Relaxed structures from a DFT study of the Si adatom on Mo/Si-terminated A15 Mo3Si(211)

They can include metastable forms and reference structures, such as a clean host or a free molecule. Learned potentials proposed many of the starting structures, and made any amorphous part.

A slab (Mo60Si21), relaxed in r2SCAN with the first 32 atoms held:
81
Lattice="6.9069 -8.4592 0 6.9069 8.4592 0 0 0 24" pbc="T T F"
Mo 4.317 -3.525 6.5
Mo 2.59 0.705 6.5
Mo 9.497 0.705 6.5
Mo 4.317 4.934 6.5
Si 6.907 -7.049 6.998
Mo 8.634 -4.934 6.998
Si 6.907 -2.82 6.998
Mo 5.18 -0.705 6.998
Mo 12.087 -0.705 6.998
Si 6.907 1.41 6.998
Mo 8.634 3.525 6.998
Si 6.907 5.639 6.998
Mo 2.59 -2.115 7.497
Mo 9.497 -2.115 7.497
Mo 4.317 2.115 7.497
Mo 11.224 2.115 7.497
Mo 6.044 -4.934 8.494
Mo 0.863 -0.705 8.494
Mo 7.77 -0.705 8.494
Mo 6.043 3.525 8.494
Si 3.453 -4.23 8.992
Mo 5.18 -2.115 8.992
Si 3.454 0 8.992
Si 10.36 0 8.992
Mo 1.727 2.115 8.992
Mo 8.634 2.115 8.992
Si 3.454 4.23 8.992
Mo 5.18 6.344 8.992
Mo 7.77 -3.525 9.491
Mo 6.043 0.705 9.491
Mo 12.95 0.705 9.491
Mo 7.77 4.934 9.491
Mo 2.589 -2.111 10.476
Mo 9.498 -2.103 10.471
Mo 4.32 2.127 10.476
Mo 11.227 2.129 10.475
Si 6.921 -5.649 10.982
Mo 5.173 -3.541 10.998
Si 6.896 -1.414 10.972
Mo 1.74 0.686 11.001
Mo 8.647 0.689 10.99
Si 6.927 2.82 10.981
Mo 5.169 4.923 10.987
Si 6.898 7.05 10.992
Mo 9.501 -4.942 11.501
Mo 4.316 -0.713 11.489
Mo 11.225 -0.705 11.5
Mo 9.502 3.528 11.504
Mo 6.086 0.72 12.441
Mo 7.735 -3.527 12.456
Mo 12.99 0.718 12.466
Mo 7.721 4.946 12.463
Mo 5.223 -4.997 13.013
Si 3.431 -2.812 12.976
Si 10.335 -2.824 12.951
Mo 1.697 -0.756 13.022
Mo 8.598 -0.77 12.996
Si 3.455 1.425 12.973
Si 10.382 1.418 12.961
Mo 5.215 3.461 12.998
Mo 7.822 -6.32 13.5
Mo 6.013 -2.128 13.468
Mo 7.845 2.111 13.49
Mo 5.961 6.338 13.494
Mo 4.228 -0.607 14.404
Mo 9.631 3.649 14.447
Mo 9.63 -4.852 14.47
Mo 11.076 -0.586 14.453
Si 6.974 -4.253 14.936
Si 6.84 -0.035 14.898
Si 13.751 -0.03 14.891
Mo 5.123 2.039 14.946
Si 6.951 4.125 14.932
Mo 8.697 -2.188 14.959
Mo 12.042 2.068 14.962
Mo 8.58 6.177 14.996
Mo 4.464 5.064 15.248
Mo 4.48 -3.293 15.342
Mo 9.325 0.814 15.261
Mo 2.427 0.712 15.37
Si 3.323 -1.366 16.61

A slab (Mo60Si21), relaxed in r2SCAN with the first 32 atoms held:
81
Lattice="6.9069 -8.4592 0 6.9069 8.4592 0 0 0 24" pbc="T T F"
Mo 4.317 -3.525 6.5
Mo 2.59 0.705 6.5
Mo 9.497 0.705 6.5
Mo 4.317 4.934 6.5
Si 6.907 -7.049 6.998
Mo 8.634 -4.934 6.998
Si 6.907 -2.82 6.998
Mo 5.18 -0.705 6.998
Mo 12.087 -0.705 6.998
Si 6.907 1.41 6.998
Mo 8.634 3.525 6.998
Si 6.907 5.639 6.998
Mo 2.59 -2.115 7.497
Mo 9.497 -2.115 7.497
Mo 4.317 2.115 7.497
Mo 11.224 2.115 7.497
Mo 6.044 -4.934 8.494
Mo 0.863 -0.705 8.494
Mo 7.77 -0.705 8.494
Mo 6.043 3.525 8.494
Si 3.453 -4.23 8.992
Mo 5.18 -2.115 8.992
Si 3.454 0 8.992
Si 10.36 0 8.992
Mo 1.727 2.115 8.992
Mo 8.634 2.115 8.992
Si 3.454 4.23 8.992
Mo 5.18 6.344 8.992
Mo 7.77 -3.525 9.491
Mo 6.043 0.705 9.491
Mo 12.95 0.705 9.491
Mo 7.77 4.934 9.491
Mo 2.587 -2.102 10.473
Mo 9.497 -2.104 10.476
Mo 4.321 2.127 10.48
Mo 11.225 2.128 10.472
Si 6.916 -5.643 10.96
Mo 5.178 -3.539 10.994
Si 6.898 -1.413 10.972
Mo 1.734 0.686 10.994
Mo 8.647 0.695 10.991
Si 6.92 2.818 10.987
Mo 5.17 4.915 11.002
Si 6.891 7.04 10.991
Mo 9.5 -4.94 11.511
Mo 4.322 -0.702 11.492
Mo 11.223 -0.717 11.503
Mo 9.496 3.523 11.498
Mo 7.739 -3.521 12.465
Mo 6.091 0.716 12.453
Mo 12.98 0.711 12.46
Mo 7.726 4.946 12.466
Si 3.432 -2.824 12.944
Mo 5.218 -4.997 12.994
Si 10.337 -2.835 12.983
Mo 1.697 -0.757 13.01
Mo 8.6 -0.765 12.994
Si 3.468 1.415 12.972
Si 10.38 1.412 12.955
Mo 5.216 3.467 13.02
Mo 7.818 -6.326 13.435
Mo 5.983 -2.094 13.464
Mo 7.833 2.121 13.497
Mo 5.978 6.344 13.502
Mo 4.224 -0.628 14.428
Mo 11.08 -0.586 14.467
Mo 9.655 3.624 14.454
Mo 9.607 -4.865 14.552
Si 6.959 -4.187 14.889
Si 6.846 -0.048 14.923
Si 13.743 -0.049 14.942
Mo 5.134 1.995 14.949
Si 6.995 4.186 14.938
Mo 1.803 -2.172 14.97
Mo 8.694 -2.13 14.971
Mo 12.089 2.058 15.017
Mo 4.46 -3.357 15.264
Mo 2.45 0.74 15.3
Mo 9.345 0.832 15.268
Mo 4.474 5.058 15.272
Si 7.513 -6.272 16.08

A slab (Mo60Si21), relaxed in r2SCAN with the first 32 atoms held:
81
Lattice="6.9069 -8.4592 0 6.9069 8.4592 0 0 0 24" pbc="T T F"
Mo 4.317 -3.525 6.5
Mo 2.59 0.705 6.5
Mo 9.497 0.705 6.5
Mo 4.317 4.934 6.5
Si 6.907 -7.049 6.998
Mo 8.634 -4.934 6.998
Si 6.907 -2.82 6.998
Mo 5.18 -0.705 6.998
Mo 12.087 -0.705 6.998
Si 6.907 1.41 6.998
Mo 8.634 3.525 6.998
Si 6.907 5.639 6.998
Mo 2.59 -2.115 7.497
Mo 9.497 -2.115 7.497
Mo 4.317 2.115 7.497
Mo 11.224 2.115 7.497
Mo 6.044 -4.934 8.494
Mo 0.863 -0.705 8.494
Mo 7.77 -0.705 8.494
Mo 6.043 3.525 8.494
Si 3.453 -4.23 8.992
Mo 5.18 -2.115 8.992
Si 3.454 0 8.992
Si 10.36 0 8.992
Mo 1.727 2.115 8.992
Mo 8.634 2.115 8.992
Si 3.454 4.23 8.992
Mo 5.18 6.344 8.992
Mo 7.77 -3.525 9.491
Mo 6.043 0.705 9.491
Mo 12.95 0.705 9.491
Mo 7.77 4.934 9.491
Mo 2.59 -2.105 10.475
Mo 9.496 -2.113 10.485
Mo 4.319 2.123 10.469
Mo 11.225 2.125 10.471
Si 6.925 -5.639 10.983
Mo 5.178 -3.539 10.991
Si 6.889 -1.419 10.988
Mo 1.732 0.686 10.99
Mo 8.638 0.69 10.989
Si 6.922 2.817 10.984
Mo 5.166 4.923 10.999
Si 6.892 7.037 10.978
Mo 9.502 -4.94 11.491
Mo 4.32 -0.713 11.502
Mo 11.222 -0.717 11.501
Mo 9.498 3.525 11.504
Mo 7.753 -3.515 12.498
Mo 6.085 0.72 12.461
Mo 12.978 0.708 12.453
Mo 7.729 4.945 12.466
Si 3.475 1.391 12.942
Mo 5.221 -4.993 12.996
Si 3.436 -2.814 12.964
Si 10.338 -2.834 13.008
Mo 1.672 -0.761 13
Mo 8.604 -0.749 12.97
Si 10.376 1.421 12.952
Mo 5.231 3.457 12.993
Mo 7.815 -6.368 13.478
Mo 5.985 -2.127 13.508
Mo 7.833 2.126 13.504
Mo 5.978 6.354 13.485
Mo 9.663 -4.906 14.434
Mo 11.069 -0.623 14.439
Mo 4.169 -0.598 14.454
Mo 9.649 3.649 14.46
Si 13.707 -0.053 14.939
Si 6.823 -0.049 14.924
Mo 5.171 2.025 14.943
Si 6.967 4.192 14.932
Si 7.033 -4.308 14.971
Mo 1.78 -2.171 14.955
Mo 8.638 -2.101 15.012
Mo 12.045 2.06 14.956
Mo 9.332 0.852 15.242
Mo 4.52 -3.437 15.266
Mo 2.405 0.8 15.258
Mo 4.48 5.083 15.351
Si 9.215 -3.833 16.639
